Relaxed crystal structures

CaIn4P4 (P-3m1), relaxed in r2SCAN:
{"group": "P-3m1", "cell": {"a": 4.109, "c": 15.585}, "sites": [["Ca", "1a", 0, 0, 0], ["P", "2d", "1/3", "2/3", 0.1143], ["In", "2d", "2/3", "1/3", 0.1874], ["P", "2d", "2/3", "1/3", 0.347], ["In", "2c", 0, 0, 0.4099]]}

CaIn6P6 (R-3m), no spin, relaxed in r2SCAN:
{"group": "R-3m", "cell": {"a": 4.136, "c": 67.217}, "sites": [["Ca", "3a", 0, 0, 0], ["P", "6c", 0, 0, 0.3597], ["In", "6c", 0, 0, 0.7099], ["P", "6c", 0, 0, 0.7469], ["In", "6c", 0, 0, 0.0942], ["P", "6c", 0, 0, 0.1314], ["In", "6c", 0, 0, 0.4791]]}

CaIn2N2 (P63/mmc), relaxed in r2SCAN:
{"group": "P6_3/mmc", "cell": {"a": 3.432, "c": 15.961}, "sites": [["Ca", "2a", 0, 0, 0], ["In", "4f", "2/3", "1/3", 0.1624], ["N", "4f", "1/3", "2/3", 0.0951]]}

CaIn4P4 (P63mc), no spin, relaxed in r2SCAN:
{"group": "P6_3mc", "cell": {"a": 4.106, "c": 31.203}, "sites": [["Ca", "2a", 0, 0, 0], ["P", "2b", "1/3", "2/3", 0.0607], ["In", "2b", "2/3", "1/3", 0.0955], ["P", "2b", "2/3", "1/3", 0.1762], ["In", "2b", "1/3", "2/3", 0.2058], ["P", "2b", "1/3", "2/3", 0.2868], ["In", "2b", "2/3", "1/3", 0.3171], ["In", "2b", "2/3", "1/3", 0.407], ["P", "2b", "1/3", "2/3", 0.4461]]}

CaIn2P2 (P-6m2), no spin, relaxed in r2SCAN:
{"group": "P-6m2", "cell": {"a": 4.018, "c": 8.963}, "sites": [["Ca", "1a", 0, 0, 0], ["P", "2h", "1/3", "2/3", 0.2101], ["In", "2i", "2/3", "1/3", 0.3438]]}

CaIn3P3 (P3m1), relaxed in r2SCAN:
{"group": "P3m1", "cell": {"a": 4.085, "c": 12.17}, "sites": [["Ca", "1a", 0, 0, 0], ["P", "1b", "1/3", "2/3", 0.1529], ["In", "1c", "2/3", "1/3", 0.2443], ["P", "1c", "2/3", "1/3", 0.4504], ["In", "1b", "1/3", "2/3", 0.5296], ["In", "1b", "1/3", "2/3", 0.7597], ["P", "1c", "2/3", "1/3", 0.859]]}
